Relaxed structures from a DFT study of these cases:
- tetrakis(dimethylamido)hafnium adsorbed on a full inhibitor layer of HCOOH (bound by HCOOH + OH* → CHO2* + H2O; 4.1 per nm²) on amorphous SiO2 with 4.1 OH per nm²
- the reaction [CHO2]* + Hf(NMe2)4 → NMe2* + [CHO2]Hf(NMe2)3 (Hf(NMe2)4 = tetrakis(dimethylamido)hafnium) at a full inhibitor layer of HCOOH (bound by HCOOH + OH* → CHO2* + H2O; 4.1 per nm²) on amorphous SiO2 with 4.1 OH per nm²
- tetrakis(dimethylamido)hafnium adsorbed on a full inhibitor layer of HCOOH (bound by HCOOH + OH* → CHO2* + H2O; 4.1 per nm²), less one molecule per cell, on amorphous SiO2 with 4.1 OH per nm²
- the reaction O-H* + Hf(NMe2)4 → O-Hf(NMe2)3* + HNMe2 (Hf(NMe2)4 = tetrakis(dimethylamido)hafnium) at a full inhibitor layer of HCOOH (bound by HCOOH + OH* → CHO2* + H2O; 4.1 per nm²), less one molecule per cell, on amorphous SiO2 with 4.1 OH per nm²
- the reaction [CHO2]* + Hf(NMe2)4 → NMe2* + [CHO2]Hf(NMe2)3 (Hf(NMe2)4 = tetrakis(dimethylamido)hafnium) at a full inhibitor layer of HCOOH (bound by HCOOH + OH* → CHO2* + H2O; 4.1 per nm²), less one molecule per cell, on amorphous SiO2 with 4.1 OH per nm²

They can include metastable forms and reference structures, such as a clean host or a free molecule. Learned potentials proposed many of the starting structures, and made any amorphous part.

A slab (C13H36HfN4O65Si29), relaxed in r2SCAN+rVV10 with the first 34 atoms held:
148
Lattice="12.0481 0 0 -0.1842 12.0409 0 0 0 30" pbc="T T F"
H 6.495 8.504 6
H 1.397 2.37 6.221
H 5.891 4.253 6.189
H 11.44 11.547 6.236
O 0.269 11.591 6.618
O 0.771 2.226 6.933
O 8.161 3.645 7.092
H 10.633 4.226 7.212
Si 6.606 3.958 7.436
Si 6.571 8.685 7.449
Si 0.771 0.764 7.654
O 7.192 10.182 7.744
H 2.94 4.14 7.884
Si 9.444 3.98 8.027
O 5.941 2.668 8.148
O 7.549 7.546 8.092
O 5.076 8.57 8.086
O 2.237 0.405 8.21
O 6.488 5.182 8.481
O 9.145 0.083 8.704
O 11.695 0.874 8.784
O 9.067 5.368 8.81
O 3.884 10.753 8.875
O 9.703 2.679 8.951
Si 7.654 6.183 8.968
Si 7.948 10.878 9.001
Si 3.326 0.06 9.346
Si 10.2 1.178 9.301
Si 4.285 9.267 9.312
O 8.806 9.659 9.647
O 2.968 8.441 9.835
O 6.863 11.426 10.101
O 5.329 9.28 10.562
O 2.308 11.819 10.685
Si 3.013 4.298 9.328
O 3.032 5.895 9.443
O 4.472 1.162 9.656
Si 5.354 2.515 9.657
O 4.379 3.744 9.99
O 1.803 3.604 10.154
O 7.311 6.45 10.518
Si 2.864 7.015 10.562
O 6.534 2.621 10.774
O 10.322 1.099 10.909
Si 9.191 9.472 11.223
O 1.418 6.769 11.254
O 11.727 3.275 11.536
O 10.663 10.013 11.545
O 4.147 7.021 11.569
Si 1.299 3.309 11.669
O 9.011 7.957 11.734
Si 7.098 11.481 11.705
O 9.023 3.179 11.77
Si 10.443 2.379 11.906
Si 4.978 8.39 11.916
Si 7.583 2.453 11.988
Si 7.671 7.066 11.961
Si 1.995 0.277 12.142
O 7.899 0.871 12.106
O 8.175 10.369 12.091
O 1.951 1.914 12.209
O 0.307 11.8 12.336
O 6.423 7.969 12.501
O 1.684 4.571 12.643
Si 1.174 6.12 12.724
O 5.838 11.253 12.699
Si 11.393 10.63 12.848
O 3.984 9.218 12.883
O 7.967 5.906 13.034
O 2.751 11.572 13.232
O 11.685 6.15 13.28
O 10.705 1.886 13.418
O 7.036 2.844 13.47
O 0.164 9.377 13.456
O 1.91 7.207 13.689
O 10.346 11.32 13.918
Si 3.341 10.248 13.959
H 5.549 5.994 14.136
Si 5.89 11.305 14.334
Si 1.126 8.46 14.389
Si 10.244 0.78 14.485
Si 8.374 5.826 14.608
O 6.178 0.78 14.812
Si 7.303 1.926 14.785
Si 11.249 6.502 14.815
O 7.171 10.356 14.771
O 8.72 1.149 14.89
O 8.915 4.308 14.938
O 9.677 6.807 14.884
O 2.268 9.473 14.904
O 4.54 10.697 14.939
H 5.406 7.512 15.045
H 9.858 4.216 15.134
C 5.696 6.455 15.112
O 1.083 0.703 15.217
O 0.089 7.725 15.422
N 7.079 6.319 15.553
O 11.497 5.106 15.664
H 5.029 5.966 15.823
O 11.018 0.992 15.932
H 8.564 9.534 15.958
C 7.769 10.293 15.974
C 0.303 0.951 16.097
O 6.902 2.77 16.138
O 2.625 5.192 16.104
H 2.83 3.186 16.229
C 3.205 4.195 16.498
C 0.059 4.823 16.844
C 7.257 6.687 16.948
O 7.483 10.971 16.919
H 0.575 1.171 17.135
H 7.028 7.748 17.112
H 8.644 2.996 17.194
C 7.556 3.126 17.219
O 4.287 4.195 17.222
H 3.985 1.146 17.253
O 0.003 3.724 17.308
H 0.556 5.686 17.3
H 8.284 6.511 17.275
H 5.116 12.012 17.372
H 6.588 6.103 17.587
C 4.537 0.503 17.952
O 6.98 3.556 18.194
H 3.644 11.795 18.336
N 5.129 1.282 19.024
Hf 4.74 3.253 19.014
H 1.174 4.483 19.396
H 6.525 11.982 19.419
H 2.763 5.267 19.46
H 1.003 2.072 19.571
N 2.808 3.164 19.637
H 7.106 5.293 19.756
C 5.896 0.466 19.939
H 2.472 1.117 19.895
C 2.164 4.445 19.869
C 1.978 2.071 20.083
H 5.083 11.742 20.418
N 5.536 4.204 20.643
H 6.333 1.087 20.723
C 6.618 5.164 20.72
H 2.028 4.642 20.944
H 6.258 6.149 21.056
H 1.766 2.135 21.162
H 7.385 4.842 21.44
H 4.103 3.336 21.923
C 4.925 4.053 21.954
H 4.529 5.008 22.332
H 5.659 3.696 22.691

A slab (C6H17NO63Si29), relaxed in r2SCAN+rVV10 with the first 34 atoms held:
116
Lattice="12.0481 0 0 -0.1842 12.0409 0 0 0 30" pbc="T T F"
H 6.495 8.504 6
H 1.397 2.37 6.221
H 5.891 4.253 6.189
H 11.44 11.547 6.235
O 0.269 11.591 6.618
O 0.771 2.226 6.933
O 8.161 3.645 7.092
H 10.633 4.226 7.212
Si 6.606 3.958 7.436
Si 6.571 8.685 7.449
Si 0.771 0.764 7.654
O 7.192 10.182 7.744
H 2.94 4.14 7.884
Si 9.444 3.98 8.027
O 5.941 2.668 8.148
O 7.549 7.546 8.092
O 5.076 8.57 8.086
O 2.237 0.405 8.21
O 6.488 5.182 8.481
O 9.145 0.083 8.704
O 11.695 0.874 8.784
O 9.067 5.368 8.81
O 3.884 10.753 8.875
O 9.703 2.679 8.951
Si 7.654 6.183 8.968
Si 7.948 10.878 9.001
Si 3.326 0.06 9.346
Si 10.2 1.178 9.301
Si 4.285 9.267 9.312
O 8.806 9.659 9.647
O 2.968 8.441 9.835
O 6.863 11.426 10.101
O 5.329 9.28 10.562
O 2.308 11.819 10.685
Si 3.011 4.296 9.33
O 3.014 5.892 9.455
O 4.47 1.164 9.657
Si 5.357 2.515 9.659
O 4.378 3.746 9.989
O 1.803 3.605 10.163
O 7.303 6.458 10.514
Si 2.859 7.021 10.567
O 6.532 2.627 10.779
O 10.331 1.097 10.906
Si 9.185 9.472 11.222
O 1.408 6.794 11.267
O 11.722 3.278 11.544
O 10.663 10.004 11.522
O 4.135 7.025 11.578
Si 1.291 3.307 11.673
O 9.005 7.958 11.736
Si 7.097 11.487 11.709
O 9.029 3.174 11.77
Si 10.443 2.371 11.912
Si 4.983 8.388 11.92
Si 7.588 2.452 11.99
Si 7.675 7.055 11.962
Si 1.994 0.278 12.138
O 7.917 0.872 12.082
O 8.163 10.361 12.091
O 1.947 1.917 12.22
O 0.305 11.802 12.315
O 6.413 7.933 12.519
O 1.665 4.577 12.655
Si 1.155 6.128 12.72
O 5.845 11.296 12.723
Si 11.406 10.617 12.819
O 4 9.226 12.889
O 8.017 5.879 12.998
O 2.754 11.578 13.226
O 11.676 6.163 13.302
O 10.732 1.845 13.409
O 0.21 9.362 13.385
O 7.044 2.834 13.473
O 1.913 7.167 13.728
O 10.345 11.272 13.889
Si 3.355 10.264 13.959
H 5.715 5.402 14.153
Si 1.138 8.473 14.367
Si 5.891 11.35 14.364
Si 10.242 0.732 14.455
Si 8.432 5.774 14.57
O 9.093 4.275 14.726
O 8.715 1.089 14.832
Si 7.327 1.933 14.806
Si 11.241 6.536 14.837
O 7.168 10.395 14.794
O 6.164 0.822 14.866
O 9.671 6.811 14.93
O 2.288 9.463 14.892
O 4.538 10.724 14.946
C 5.75 5.855 15.144
H 5.109 6.747 15.134
O 0.993 0.234 15.268
H 9.869 4.219 15.298
O 0.086 7.774 15.407
N 7.112 6.219 15.503
O 11.531 5.193 15.778
O 11.004 0.934 15.914
H 5.335 5.138 15.862
H 1.524 5.338 16.017
H 8.552 9.573 15.993
C 7.755 10.33 16.006
C 0.259 0.667 16.113
O 7.126 2.85 16.142
C 0.671 4.651 16.14
O 0.755 3.54 16.56
C 7.206 6.812 16.829
H 6.614 7.735 16.869
O 7.457 11.001 16.949
H 0.551 0.89 17.144
H 8.874 2.382 17.12
H 8.241 7.058 17.069
C 8.001 3.054 17.152
H 6.837 6.126 17.596
O 7.818 3.878 17.993
